Relaxed surfaces of NaW4P15Si9 (P-3m1)

Miller indices refer to the conventional cell with roughly a = 6.9 Å, c = 27.7 Å. A slab's termination, or an adsorbate's site, needn't be the most stable one. Unless it was free, the lattice is the bulk crystal's, which may come from another functional.

A (0001) slab (4 Na, 60 P, 36 Si and 16 W atoms), relaxed in r2SCAN+rVV10:
116
Lattice="6.9046 0 0 0 11.9591 0 0 0 42.4412" pbc="T T F"
Na 0 0.009 7.605
P 3.452 1.991 9.576
P 1.725 4.98 9.578
P 5.18 4.98 9.578
P 0 7.973 9.564
P 3.452 7.964 9.571
P 0 2.003 9.658
P 1.729 10.96 9.653
P 5.176 10.96 9.653
Si 0 4.027 10.644
Si 3.452 3.991 10.611
Si 1.722 6.974 10.605
Si 5.182 6.974 10.605
Si 3.452 9.921 10.645
Si 1.748 1.011 10.656
Si 5.156 1.011 10.656
Si 0 9.929 10.65
P 3.452 3.972 12.846
P 1.715 6.98 12.841
P 5.189 6.98 12.841
P 1.74 1.006 12.875
P 5.165 1.006 12.875
P 0 3.985 12.894
P 0 9.951 12.87
P 3.452 9.966 12.896
W 0 1.975 14.268
W 3.452 2.001 14.289
W 1.748 4.994 14.255
W 5.157 4.994 14.255
W 3.452 7.948 14.253
W 0 7.964 14.277
W 1.711 10.972 14.266
W 5.194 10.972 14.266
P 1.721 0.994 15.702
P 5.184 0.994 15.702
Si 0 3.994 15.73
P 3.452 4.001 15.697
P 1.734 6.97 15.69
P 5.171 6.97 15.69
P 0 9.966 15.695
Si 3.452 9.958 15.733
Si 1.727 0.997 17.947
Si 5.177 0.997 17.947
Si 3.452 3.986 17.943
Si 1.725 6.975 17.937
Si 5.179 6.975 17.937
Si 0 9.962 17.941
Si 0 3.987 18.025
Si 3.452 9.964 18.028
P 0 1.971 19.003
P 3.452 1.994 18.977
P 1.746 4.995 19.001
P 5.159 4.995 19.001
P 3.452 7.946 18.999
P 0 7.97 18.971
P 1.705 10.972 19.002
P 5.199 10.972 19.002
Na 0 0 21.222
Na 3.452 5.98 21.219
P 1.706 0.984 23.44
P 5.198 0.984 23.44
P 3.452 4.009 23.438
P 1.747 6.967 23.44
P 5.157 6.967 23.44
P 0 9.993 23.442
P 0 3.985 23.464
P 3.452 9.969 23.471
Si 3.452 1.993 24.416
Si 0 7.975 24.414
Si 0 1.994 24.498
Si 1.725 4.983 24.494
Si 5.18 4.983 24.494
Si 3.452 7.977 24.5
Si 1.727 10.964 24.504
Si 5.178 10.964 24.504
P 0 1.979 26.744
Si 3.452 1.986 26.711
P 1.731 4.986 26.739
P 5.173 4.986 26.739
Si 0 7.981 26.709
P 3.452 7.973 26.746
P 1.718 10.968 26.751
P 5.186 10.968 26.751
W 1.705 0.985 28.186
W 5.2 0.985 28.186
W 0 3.979 28.152
W 3.452 4.004 28.173
W 1.741 6.967 28.176
W 5.163 6.967 28.176
W 0 9.991 28.188
W 3.452 9.975 28.164
P 3.452 1.994 29.547
P 0 7.973 29.546
P 0 2.007 29.596
P 1.712 4.973 29.566
P 5.192 4.973 29.566
P 3.452 7.988 29.571
P 1.737 10.958 29.6
P 5.168 10.958 29.6
Si 0 1.989 31.83
Si 3.452 1.952 31.797
Si 1.704 4.969 31.785
Si 5.201 4.969 31.785
Si 0 8.018 31.796
Si 3.452 8.009 31.791
Si 1.73 10.964 31.837
Si 5.175 10.964 31.837
P 3.452 3.977 32.783
P 1.724 6.978 32.789
P 5.181 6.978 32.789
P 1.728 0.999 32.864
P 5.177 0.999 32.864
P 0 3.989 32.865
P 0 9.975 32.871
P 3.452 9.966 32.878
Na 3.452 5.971 34.836

A (11-21) slab (8 Na, 120 P, 72 Si and 32 W atoms), relaxed in r2SCAN+rVV10 with the first 88 atoms held:
232
Lattice="11.9591 0 0 5.9796 27.8361 0 0 0 28.5193" pbc="T T F"
Na 11.959 26.552 11.685
P 12.944 14.838 11.941
P 1.993 0.847 11.952
P 7.97 0.908 11.959
P 6.965 14.833 11.98
Si 3.964 1.915 12.085
Si 9.966 1.915 12.085
Si 4.983 15.886 12.091
Si 10.962 15.886 12.092
P 3.97 4.123 12.361
P 9.966 4.152 12.365
P 4.988 18.114 12.378
P 10.967 18.116 12.362
W 1.993 5.539 12.538
W 7.953 5.512 12.535
W 12.946 19.543 12.531
W 6.966 19.539 12.566
P 3.995 6.938 12.713
Si 9.966 6.971 12.717
P 4.975 20.932 12.708
P 10.954 20.928 12.736
Si 3.986 9.167 12.991
Si 9.966 9.249 13.002
Si 4.972 23.14 12.979
Si 10.952 23.135 13.017
P 7.95 10.217 13.123
P 13.952 10.189 13.119
P 6.975 24.144 13.126
P 12.954 24.145 13.121
Na 5.98 12.419 13.398
P 4.984 0.695 13.67
P 10.964 0.694 13.675
P 4.009 14.622 13.673
P 9.966 14.65 13.677
Si 1.008 1.703 13.779
Si 6.987 1.699 13.817
Si 13.952 15.59 13.794
Si 7.974 15.672 13.805
P 1.005 3.911 14.06
P 6.984 3.907 14.088
P 7.964 17.901 14.083
Si 13.952 17.868 14.079
W 4.993 5.3 14.23
W 10.973 5.296 14.265
W 9.966 19.3 14.258
W 15.966 19.327 14.261
P 6.972 6.725 14.418
P 12.951 6.723 14.434
P 7.989 20.716 14.435
P 13.952 20.687 14.431
Si 6.977 8.953 14.705
Si 12.956 8.953 14.704
Si 7.995 22.924 14.711
Si 13.952 22.924 14.711
P 4.995 10.006 14.816
P 15.949 23.931 14.837
P 9.966 23.992 14.844
P 10.974 10.001 14.855
Na 5.98 26.123 15.111
P 7.973 0.419 15.377
P 1.99 0.48 15.385
P 6.965 14.41 15.366
P 12.944 14.405 15.406
Si 3.986 1.487 15.511
Si 9.944 1.487 15.511
Si 4.983 15.458 15.518
Si 10.962 15.458 15.517
P 3.986 3.724 15.79
P 9.95 3.695 15.787
P 4.988 17.688 15.788
P 10.967 17.686 15.804
W 1.973 5.084 15.96
W 7.973 5.111 15.964
W 6.966 19.115 15.957
W 12.946 19.11 15.991
Si 3.986 6.543 16.143
P 9.975 6.51 16.139
P 10.954 20.504 16.134
P 4.975 20.5 16.162
Si 9.965 8.739 16.417
Si 3.986 8.821 16.427
Si 4.972 22.707 16.443
Si 10.952 22.712 16.405
P 7.973 9.761 16.545
P 13.929 9.789 16.548
P 6.975 23.717 16.547
P 12.954 23.716 16.552
Na 11.959 11.991 16.824
P 6.847 20.784 6.921
P 12.699 6.392 7.017
P 8.467 6.835 7.202
P 14.398 19.748 7.31
P 11.072 9.167 7.612
P 15.751 22.722 7.645
W 4.648 20.434 7.734
P 4.951 8.562 7.776
P 10.065 22.56 7.754
P 1.817 1.517 8.243
P 7.827 1.466 8.236
Si 13.033 8.338 8.304
P 7.081 15.312 8.264
P 13.101 15.464 8.279
Si 7.914 22.131 8.344
W 10.674 6.841 8.368
Si 7.114 8.164 8.359
Si 13.765 22.28 8.482
Si 9.659 2.402 8.848
P 9.97 4.564 8.944
Si 5.308 16.303 8.902
Si 3.563 2.558 8.992
P 3.828 4.715 8.971
P 10.991 18.607 8.966
W 1.683 6.007 9.147
Si 11.368 16.478 9.074
P 5.131 18.511 9.125
P 7.849 10.182 9.227
W 13.06 20.005 9.171
P 7.063 24.152 9.202
P 13.882 10.292 9.294
Si 3.891 7.248 9.367
W 7.071 20.025 9.362
P 10.977 21.262 9.357
P 13.027 24.303 9.351
W 8.029 6.052 9.462
Si 9.985 9.514 9.539
Si 16.852 23.515 9.532
Na 8.417 26.836 9.473
Si 3.99 9.497 9.633
Na 12.247 12.952 9.64
Si 10.994 23.437 9.638
P 5.203 21.357 9.794
P 10.917 1.14 10.192
P 4.944 1.207 10.158
Si 1.029 2.04 10.229
Si 7.055 2.062 10.188
P 3.989 15.09 10.216
P 10.018 15.072 10.178
Si 7.918 15.939 10.206
Si 13.905 16.058 10.245
P 9.565 7.515 10.437
P 1.059 4.247 10.717
P 6.968 4.247 10.69
Si 8.012 18.174 10.733
P 13.938 18.292 10.676
W 11.09 5.659 10.836
W 5.026 5.674 10.907
W 9.925 19.721 10.906
W 15.931 19.69 10.912
P 12.969 7.203 11.097
P 14.006 21.178 11.069
P 6.838 7.204 11.204
Si 7.004 9.457 11.223
Si 12.98 9.475 11.219
P 8.047 21.18 11.186
Si 7.905 23.423 11.214
Si 13.955 23.432 11.239
P 10.968 10.503 11.329
P 4.989 10.446 11.377
P 9.941 24.383 11.352
P 15.956 24.475 11.371
P 4.959 0.124 17.118
P 10.919 0.27 17.171
P 4.045 14.234 17.166
P 10.068 14.171 17.181
Si 8.015 15.058 17.234
Si 6.979 1.146 17.264
Si 1.011 1.185 17.308
P 6.983 3.388 17.343
Si 13.95 15.145 17.293
Si 8.018 17.344 17.306
P 13.968 17.401 17.32
P 0.941 3.406 17.368
W 5.074 4.882 17.578
W 11.016 4.913 17.567
W 9.929 18.924 17.596
W 15.873 18.881 17.605
P 12.971 6.354 17.817
P 7.97 20.342 17.816
P 13.985 20.403 17.778
P 6.998 6.38 17.875
Si 7.028 8.611 18.292
Si 13.009 8.567 18.28
P 4.957 9.55 18.337
P 10.953 9.519 18.31
Si 7.903 22.559 18.327
Si 13.932 22.587 18.273
P 9.977 23.501 18.305
P 15.982 23.525 18.34
P 3.867 3.117 18.553
Si 9.923 1.274 18.908
P 11.187 17.322 18.876
Na 12.267 25.64 18.86
Si 3.953 0.973 18.988
Si 10.99 15.152 19.012
P 9.792 3.479 19.141
W 2.094 4.574 19.106
P 12.992 14.13 19.12
P 7.128 14.31 19.146
Si 4.996 15.051 19.057
W 13.096 18.687 19.12
P 7.881 0.369 19.198
Si 9.503 6.057 19.216
P 5.042 17.312 19.227
P 1.795 0.42 19.294
W 7.495 4.52 19.332
W 7.308 18.561 19.295
P 5.197 20.038 19.449
P 4.066 6.053 19.52
Si 3.659 8.202 19.54
Si 5.39 22.16 19.499
Si 11.304 22.211 19.523
Si 9.556 8.323 19.601
P 11.049 20.044 19.568
Na 6.053 11.715 20.045
Si 1.187 2.502 20.197
P 7.747 9.317 20.241
Si 7.894 16.2 20.21
Si 14.971 17.573 20.237
P 7.111 23.21 20.247
P 13.086 23.176 20.231
P 13.818 9.104 20.25
Si 14.535 15.271 20.34
Si 6.829 2.075 20.376
W 4.95 3.975 20.425
W 9.599 18.265 20.476
P 10.908 2.244 20.703
P 4.193 13.933 20.783
P 4.848 1.41 21.035
P 9.918 15.805 20.976
P 2.481 3.883 21.388
P 7.13 3.839 21.648
P 7.556 17.867 21.671

A (11-22) slab (8 Na, 120 P, 72 Si and 32 W atoms), relaxed in r2SCAN+rVV10:
232
Lattice="11.9591 0 0 0 28.4711 0 0 0 28.203" pbc="T T F"
P 1.374 20.727 6.962
P 7.47 20.676 6.966
P 4.381 6.129 7.274
P 0.96 15.258 7.64
P 5.055 1.009 7.683
P 7.016 15.425 7.686
P 3.829 22.726 7.748
P 11.003 1.018 7.774
P 9.871 22.788 7.769
P 7.869 10.126 8.119
W 3.454 20.235 8.128
Si 9.817 9.077 8.187
W 9.568 20.263 8.153
P 1.898 8.063 8.272
Si 1.781 22.321 8.405
Si 7.826 22.311 8.383
Si 5.227 16.282 8.496
Si 11.258 16.254 8.524
Si 6.765 1.896 8.624
Si 0.745 2.044 8.617
P 1.147 4.166 8.663
Na 6.566 12.585 8.685
P 7.196 3.991 8.846
Si 9.37 6.869 8.84
P 5.035 18.443 8.832
Na 0.242 26.897 8.816
P 11.035 18.418 8.886
Si 4.013 7.636 8.991
W 5.217 5.422 9.22
W 7.271 19.804 9.291
W 1.201 19.889 9.319
W 11.004 5.173 9.421
P 3.913 14.763 9.448
P 7.222 6.782 9.473
P 9.878 14.797 9.492
P 8.084 0.332 9.563
P 2.13 0.542 9.557
Si 1.833 15.681 9.62
Si 4.22 1.429 9.652
P 4.883 9.637 9.741
Si 7.844 15.758 9.713
P 6.919 23.959 9.733
Si 10.126 1.255 9.775
P 0.945 6.686 9.766
Si 7.078 9.027 9.806
P 5.09 20.936 9.766
Si 4.831 23.105 9.802
P 0.912 23.985 9.75
P 11.028 20.997 9.881
Si 10.77 23.166 9.864
P 10.993 9.953 10.007
Si 0.959 8.862 10.158
P 4.157 3.563 10.363
Si 1.872 17.816 10.468
P 7.886 17.846 10.516
P 10.053 3.352 10.561
W 2.183 4.884 10.841
W 8.239 4.918 10.91
W 3.85 19.276 10.959
W 9.838 19.256 10.994
Si 4.037 6.485 11.217
P 0.929 14.328 11.24
P 6.888 14.325 11.192
P 5.09 0.063 11.279
P 10.083 6.454 11.281
P 11.124 28.411 11.327
P 7.92 20.728 11.353
P 1.941 20.757 11.379
Si 7.134 0.944 11.522
Si 4.869 15.258 11.46
Si 10.867 15.259 11.489
Si 1.168 0.926 11.564
Si 10.053 8.709 11.607
Si 7.821 22.95 11.561
Si 1.834 23.003 11.598
Si 4.094 8.751 11.652
P 3.888 23.915 11.708
P 8.005 9.601 11.823
P 9.816 23.982 11.751
P 2.055 9.651 11.933
P 1.157 3.117 12.111
P 7.111 3.127 12.08
P 4.855 17.422 12.114
Na 6.072 25.974 12.127
Na 11.855 11.745 12.249
P 10.868 17.418 12.152
W 11.133 4.551 12.346
W 5.156 4.553 12.361
W 6.792 18.899 12.435
W 0.823 18.907 12.473
P 1.167 5.955 12.788
P 7.104 5.969 12.798
P 3.861 13.888 12.928
P 9.867 13.858 12.942
P 4.855 20.312 12.878
P 10.852 20.33 12.89
P 2.18 27.986 13.01
P 8.138 28.03 13.011
Si 4.141 0.587 13.243
Si 10.129 0.579 13.246
Si 7.857 14.833 13.165
Si 1.877 14.912 13.203
Si 10.798 22.549 13.24
Si 1.101 8.166 13.347
Si 7.105 8.176 13.302
Si 4.812 22.518 13.264
P 6.825 23.479 13.51
P 5.119 9.179 13.612
P 11.07 9.177 13.583
P 0.841 23.519 13.552
P 4.124 2.797 13.708
P 10.1 2.83 13.748
P 1.841 17.11 13.804
Si 7.848 17.078 13.779
W 2.098 4.143 14.097
W 8.031 4.125 14.078
W 3.882 18.468 14.106
W 9.908 18.485 14.125
P 4.138 5.501 14.399
Si 10.091 5.533 14.424
P 1.856 19.814 14.495
P 7.838 19.781 14.455
P 0.861 13.431 14.591
P 6.869 13.434 14.62
P 5.138 27.563 14.651
P 11.113 27.602 14.693
Si 1.168 0.092 14.939
Si 4.879 14.445 14.856
Si 10.834 14.435 14.901
Si 7.14 0.061 14.963
Si 4.103 7.698 15
Si 10.082 7.778 15.038
Si 1.839 22.024 14.96
Si 7.81 22.032 14.957
P 3.8 23.095 15.193
P 9.801 23.051 15.192
P 1.125 2.299 15.325
P 7.086 2.281 15.313
P 2.119 8.722 15.275
P 8.072 8.753 15.261
P 10.835 16.642 15.405
P 4.812 16.656 15.415
W 5.157 3.704 15.73
W 11.147 3.712 15.768
W 0.824 18.057 15.842
W 6.806 18.06 15.857
Na 6.084 10.866 15.954
P 1.125 5.188 16.089
P 7.07 5.193 16.051
P 4.822 19.493 16.092
P 10.827 19.483 16.123
Na 11.867 25.108 16.076
P 3.925 12.959 16.27
P 9.934 13.01 16.38
P 8.122 27.1 16.452
P 2.091 27.167 16.496
Si 1.886 13.859 16.551
Si 7.885 13.901 16.596
Si 4.811 21.684 16.639
Si 4.145 28.079 16.605
Si 10.118 28.132 16.642
Si 1.111 7.352 16.743
Si 7.072 7.351 16.714
Si 10.804 21.666 16.681
P 4.038 1.853 16.824
P 10.019 1.882 16.85
P 7.855 16.157 16.922
P 0.89 22.548 16.924
P 6.815 22.67 16.876
P 5.05 8.282 16.963
P 11.05 8.286 17.011
Si 1.942 16.125 16.986
W 2.13 3.335 17.244
W 8.1 3.354 17.209
W 9.7 17.692 17.293
W 3.797 17.726 17.362
P 7.885 19.259 17.642
Si 4.108 4.795 17.735
P 10.052 4.764 17.687
P 1.822 19.047 17.84
Si 5.021 13.749 18.046
P 6.945 12.658 18.196
P 6.911 1.614 18.322
Si 7.169 27.916 18.339
P 0.89 1.675 18.437
Si 10.86 13.583 18.397
P 5.035 15.925 18.437
Si 7.813 21.356 18.428
Si 1.148 27.977 18.401
Si 10.095 6.853 18.49
P 1.097 12.974 18.462
P 5.067 27.097 18.453
P 11.02 27.123 18.47
Si 4.147 6.929 18.583
Si 1.759 21.182 18.551
P 3.849 22.069 18.646
P 9.855 22.278 18.64
P 8.061 7.814 18.711
P 10.717 15.828 18.73
P 2.066 7.847 18.755
W 6.934 17.437 18.782
W 4.779 2.721 18.884
W 10.668 2.807 18.912
W 0.763 17.189 18.983
Si 1.967 14.975 19.212
P 6.903 4.192 19.317
P 0.944 4.168 19.371
Si 8.568 15.741 19.363
P 10.742 18.619 19.357
Na 5.738 24.185 19.387
Na 11.373 10.025 19.518
P 4.832 18.444 19.54
Si 5.235 20.566 19.586
Si 11.173 20.715 19.579
Si 0.753 6.328 19.707
Si 6.681 6.357 19.679
Si 4.199 0.29 19.798
Si 10.112 0.3 19.82
P 4.081 14.547 19.931
Si 8.122 13.534 20.016
W 8.371 2.347 20.05
W 2.525 2.376 20.075
P 10.07 12.485 20.084
P 6.935 21.592 20.429
P 8.068 28.294 20.434
P 10.922 7.185 20.517
P 0.924 21.602 20.52
P 2.151 28.356 20.455
P 5.02 7.352 20.563
P 1.599 16.481 20.929
P 4.606 1.884 21.241
P 10.468 1.935 21.237

A (0001) slab (4 Na, 60 P, 36 Si and 16 W atoms), relaxed in r2SCAN+rVV10:
116
Lattice="6.9046 0 0 0 11.9591 0 0 0 42.4412" pbc="T T F"
Na 0 11.95 7.606
P 3.452 4.02 9.576
P 1.744 6.968 9.583
P 5.161 6.968 9.583
P 1.713 0.99 9.66
P 5.192 0.99 9.66
P 0 3.988 9.661
P 0 9.975 9.666
P 3.452 9.968 9.672
Si 3.452 2.04 10.613
Si 0 7.932 10.612
Si 0 2.011 10.702
Si 1.74 4.996 10.656
Si 5.164 4.996 10.656
Si 3.452 7.948 10.662
Si 1.731 10.959 10.707
Si 5.173 10.959 10.707
P 0 1.984 12.943
Si 3.452 1.993 12.904
P 1.738 4.993 12.915
P 5.167 4.993 12.915
Si 0 7.976 12.902
P 3.452 7.962 12.918
P 1.718 10.967 12.946
P 5.187 10.967 12.946
W 0 3.995 14.333
W 3.452 9.96 14.344
W 1.711 0.988 14.375
W 5.193 0.988 14.375
W 3.452 4.011 14.363
W 1.748 6.966 14.365
W 5.157 6.966 14.365
W 0 9.986 14.376
P 3.452 2.001 15.742
P 0 7.968 15.737
P 0 2.02 15.766
P 1.712 4.977 15.763
P 5.193 4.977 15.763
P 3.452 7.985 15.77
P 1.743 10.953 15.773
P 5.161 10.953 15.773
Si 0 2.019 17.992
Si 3.452 1.996 17.996
Si 1.707 4.975 17.988
Si 5.198 4.975 17.988
Si 0 7.973 17.992
Si 3.452 7.996 17.994
Si 1.746 10.953 17.998
Si 5.159 10.953 17.998
P 1.722 0.998 19.009
P 5.182 0.998 19.009
P 3.452 3.994 19.006
P 1.729 6.975 19.008
P 5.176 6.975 19.008
P 0 9.969 19.01
P 0 3.99 19.067
P 3.452 9.966 19.075
Na 0 0 21.222
Na 3.452 5.979 21.219
P 0 1.985 23.436
P 3.452 1.989 23.374
P 1.73 4.982 23.432
P 5.175 4.982 23.432
P 0 7.973 23.367
P 3.452 7.97 23.431
P 1.724 10.964 23.433
P 5.181 10.964 23.433
Si 0 3.983 24.445
Si 3.452 3.961 24.449
Si 1.707 6.986 24.443
Si 5.198 6.986 24.443
Si 0 9.943 24.447
Si 3.452 9.965 24.449
Si 1.745 1.005 24.453
Si 5.159 1.005 24.453
P 1.74 1.003 26.679
P 5.164 1.003 26.679
P 0 3.979 26.699
P 3.452 3.96 26.675
P 1.709 6.986 26.668
P 5.196 6.986 26.668
P 0 9.954 26.672
P 3.452 9.971 26.704
W 0 1.969 28.078
W 3.452 1.984 28.109
W 1.741 4.992 28.066
W 5.163 4.992 28.066
W 0 7.979 28.097
W 3.452 7.953 28.065
W 1.705 10.972 28.077
W 5.2 10.972 28.077
P 1.715 0.987 29.527
P 5.19 0.987 29.527
Si 0 3.987 29.537
P 3.452 3.996 29.499
P 1.734 6.972 29.495
P 5.17 6.972 29.495
P 0 9.976 29.523
Si 3.452 9.963 29.539
Si 3.452 3.969 31.739
Si 1.721 6.979 31.734
Si 5.184 6.979 31.734
Si 1.712 0.983 31.785
Si 5.193 0.983 31.785
Si 0 3.939 31.829
Si 0 9.99 31.779
Si 3.452 10.007 31.83
P 3.452 1.991 32.781
P 1.74 4.989 32.781
P 5.165 4.989 32.781
P 0 7.971 32.769
P 3.452 7.964 32.775
P 0 1.96 32.866
P 1.708 10.97 32.858
P 5.196 10.97 32.858
Na 3.452 5.988 34.836

A (0001) slab (2 Na, 30 P, 18 Si and 8 W atoms), relaxed in r2SCAN+rVV10 with the first 37 atoms held:
58
Lattice="6.9046 0 0 -3.4523 5.9796 0 0 0 40.2934" pbc="T T F"
P 1.74 1.005 12.86
P 5.164 1.005 12.86
P 0 3.986 12.889
P 3.452 3.97 12.86
W 0 1.973 14.26
W 3.452 1.993 14.286
W -1.744 4.993 14.26
W 1.744 4.993 14.26
P 1.718 0.992 15.697
P 5.186 0.992 15.697
Si 0 3.986 15.73
P 3.452 3.995 15.697
Si 1.727 0.997 17.943
Si 5.178 0.997 17.943
Si 3.452 3.986 17.943
Si 0 3.986 18.026
P 0 1.97 19.001
P 3.452 1.993 18.973
P -1.746 4.995 19.001
P 1.746 4.995 19.001
Na 0 0 21.221
P 1.706 0.985 23.44
P 5.198 0.985 23.44
P 3.452 4.009 23.44
P 0 3.986 23.468
Si 3.452 1.993 24.416
Si 0 1.994 24.498
Si -1.726 4.983 24.498
Si 1.726 4.983 24.498
P 0 1.984 26.744
Si 3.452 1.993 26.711
P -1.734 4.988 26.744
P 1.734 4.988 26.744
W 1.709 0.986 28.182
W 5.196 0.986 28.182
W 0 3.986 28.155
W 3.452 4.007 28.182
Na 0 0 7.576
P 0 1.991 9.634
P 3.452 1.993 9.566
P -1.728 4.984 9.634
P 1.728 4.984 9.634
Si 1.748 1.009 10.639
Si 5.156 1.009 10.639
Si 0 3.986 10.641
Si 3.452 3.961 10.639
P 0 2.006 29.6
P 3.452 1.993 29.564
P -1.715 4.976 29.6
P 1.715 4.976 29.6
Si 0 1.999 31.847
Si 3.452 1.993 31.819
Si -1.721 4.98 31.847
Si 1.721 4.98 31.847
P 1.731 0.999 32.848
P 5.174 0.999 32.848
P 3.452 3.981 32.848
P 0 3.986 32.873

A (11-22) slab (8 Na, 120 P, 72 Si and 32 W atoms), relaxed in r2SCAN+rVV10 with the first 86 atoms held:
232
Lattice="11.9591 0 0 0 28.4711 0 0 0 27.9201" pbc="T T F"
Si 3.964 2.291 11.572
Si 9.966 2.291 11.572
Si 7.973 16.498 11.565
Si 1.994 16.578 11.585
Si 0.997 9.8 11.67
Si 6.977 9.8 11.669
Si 4.972 24.082 11.701
Si 10.952 24.092 11.664
P 4.995 10.822 11.946
P 10.974 10.832 11.907
P 0.995 25.071 11.931
P 6.975 25.072 11.926
P 3.97 4.45 12.111
P 9.966 4.478 12.118
Si 7.973 18.725 12.121
P 1.984 18.757 12.129
W 1.993 5.834 12.457
W 7.953 5.808 12.451
W 3.986 20.125 12.471
W 9.986 20.151 12.478
P 3.995 7.202 12.799
Si 9.966 7.234 12.807
P 2.009 21.51 12.817
P 7.973 21.481 12.81
P 4.984 0.889 12.998
P 10.964 0.887 13.003
P 0.985 15.137 12.983
P 6.965 15.128 13.022
Si 1.008 1.877 13.228
Si 6.987 1.868 13.265
Si 3.986 9.381 13.344
Si 4.983 16.16 13.259
Si 10.962 16.16 13.26
Si 9.966 9.461 13.364
Si 2.015 23.668 13.357
Si 7.973 23.668 13.357
P 1.993 10.38 13.594
P 7.95 10.408 13.601
P 3.986 24.713 13.618
P 9.969 24.653 13.603
P 1.005 4.035 13.772
P 6.984 4.028 13.8
P 4.988 18.337 13.812
P 10.967 18.341 13.796
W 4.993 5.394 14.108
W 10.973 5.385 14.142
Na 5.98 12.561 14.139
W 0.986 19.737 14.135
Na 0 26.797 14.139
W 6.966 19.729 14.169
P 0.992 6.782 14.482
P 6.972 6.785 14.466
P 4.975 21.094 14.478
P 10.954 21.088 14.506
P 7.973 0.409 14.66
P 1.99 0.469 14.675
P 4.009 14.714 14.677
P 9.966 14.742 14.684
Si 3.986 1.454 14.921
Si 9.944 1.454 14.921
Si 1.993 15.661 14.914
Si 7.974 15.741 14.934
Si 0.997 8.963 15.018
Si 6.977 8.962 15.019
Si 4.972 23.254 15.013
Si 10.952 23.245 15.05
P 4.995 9.994 15.256
P 10.974 9.985 15.295
P 0.995 24.235 15.275
P 6.975 24.233 15.28
P 3.986 3.641 15.468
P 9.95 3.613 15.461
Si 1.993 17.888 15.471
P 7.964 17.92 15.479
W 1.973 4.971 15.8
W 7.973 4.997 15.807
W 4.007 19.314 15.827
W 9.966 19.288 15.821
P 9.975 6.365 16.149
Si 3.986 6.397 16.157
P 1.993 20.644 16.159
P 7.989 20.672 16.167
P 10.964 0.051 16.347
P 6.965 14.3 16.332
P 4.984 0.05 16.352
P 0.985 14.291 16.371
P 4.574 22.103 6.96
P 10.518 22.127 6.971
P 7.28 7.957 7.11
P 1.695 8.187 7.172
P 1.821 2.253 7.732
P 7.854 2.503 7.72
P 4.161 16.497 7.748
P 10.112 16.606 7.736
P 7.003 24.128 7.868
P 0.992 24.195 7.89
P 4.852 11.034 8.035
W 11.684 7.342 8.144
P 10.816 11.093 8.085
W 0.662 21.619 8.098
W 6.666 21.605 8.101
W 5.368 7.074 8.23
Si 3.67 3.115 8.443
Si 9.638 3.407 8.494
Si 6.416 9.507 8.478
Si 0.519 9.689 8.467
Si 2.37 17.446 8.481
Si 8.368 17.53 8.531
Si 4.958 23.643 8.467
Si 10.913 23.636 8.508
P 9.912 5.579 8.637
Na 5.215 13.773 8.697
Si 2.158 19.695 8.678
P 3.848 5.255 8.782
P 8.125 19.71 8.767
Na 0.922 28.054 8.773
W 4.372 21.114 9.248
W 1.846 6.715 9.3
W 7.645 6.708 9.337
W 10.34 21.095 9.263
P 7.011 16.065 9.535
P 4.974 1.731 9.602
P 10.911 1.87 9.552
P 9.862 7.991 9.633
P 1.019 16.045 9.59
Si 1.046 2.7 9.748
Si 7.038 2.65 9.736
Si 3.814 8.199 9.726
Si 4.964 17.011 9.733
Si 10.928 17.001 9.742
P 2.228 22.224 9.801
P 8.218 22.25 9.812
Si 9.928 10.209 9.904
Si 3.942 10.452 9.938
P 7.756 10.86 9.869
P 1.762 11.013 9.947
Na 11.673 13.27 9.892
P 4.086 25.209 9.918
P 10.067 25.248 9.907
Si 1.977 24.402 9.978
Si 7.967 24.42 9.97
P 7.03 4.748 10.49
P 1.044 4.789 10.484
P 4.991 19.129 10.451
P 10.967 19.115 10.48
W 5.096 6.177 10.835
W 11.05 6.198 10.833
Na 5.828 27.555 10.761
W 0.968 20.532 10.897
W 6.947 20.542 10.879
P 1.972 1.283 11.282
P 7.966 1.297 11.311
P 0.959 7.631 11.302
P 6.95 7.633 11.348
P 4.019 15.643 11.296
P 10.016 15.587 11.289
P 5.046 21.931 11.347
P 11.037 21.937 11.342
Si 1.036 0.947 16.648
Si 7.014 0.893 16.617
Si 4.96 15.211 16.647
Si 10.954 15.284 16.62
Si 9.955 8.57 16.748
Si 7.998 22.865 16.739
Si 3.992 8.654 16.782
Si 1.989 22.85 16.782
P 6.976 3.093 16.954
P 1.932 9.546 16.99
P 7.94 9.515 16.98
P 4.983 17.431 16.972
P 4.01 23.82 16.977
P 9.998 23.843 17.001
P 0.965 3.132 17.057
P 11.02 17.479 17.09
W 11.038 4.603 17.326
W 5.123 4.582 17.363
W 6.84 18.923 17.357
W 0.921 18.96 17.45
Na 11.789 11.768 17.609
P 1.006 6.027 17.778
P 10.918 20.323 17.82
P 4.961 20.373 17.773
P 6.998 6.054 17.862
Si 9.866 0.762 18.138
Si 2.104 15.039 18.135
Si 4.033 0.716 18.343
P 4.036 13.954 18.312
Si 7.931 14.787 18.39
P 7.9 28.233 18.383
P 10.149 14.256 18.468
P 2.171 17.202 18.539
Si 4.961 22.464 18.535
P 1.887 28.448 18.508
P 3.981 2.931 18.608
P 9.799 2.946 18.616
Si 1.048 8.135 18.553
Si 6.97 8.221 18.589
Si 10.904 22.439 18.565
P 10.965 9.086 18.723
P 7.019 23.38 18.718
P 4.947 9.23 18.763
Si 7.797 17.104 18.781
P 1.006 23.369 18.759
W 4.225 18.465 18.935
W 7.619 3.976 19.038
W 2.017 4.173 19.011
Si 9.494 5.586 18.971
W 9.951 18.45 19.09
P 4.054 5.537 19.394
P 7.866 19.739 19.449
Si 1.011 1.877 19.453
Si 10.923 16.181 19.467
P 2.154 19.734 19.472
Na 4.893 25.624 19.488
Si 3.609 7.647 19.592
Si 9.473 7.774 19.738
Si 5.489 14.977 19.713
Si 8.356 21.835 19.658
Si 2.417 21.881 19.657
Si 6.753 1.174 19.755
P 6.98 13.447 19.85
P 10.822 1.495 20.012
P 1.151 15.814 20.002
P 5.855 17.126 20.145
P 4.96 28.462 20.19
P 4.146 22.824 20.539
P 1.846 8.378 20.572
P 7.796 8.779 20.565
P 10.088 22.66 20.59
P 7.226 2.882 21.017
P 1.337 3.389 21.042
P 10.593 17.666 21.112
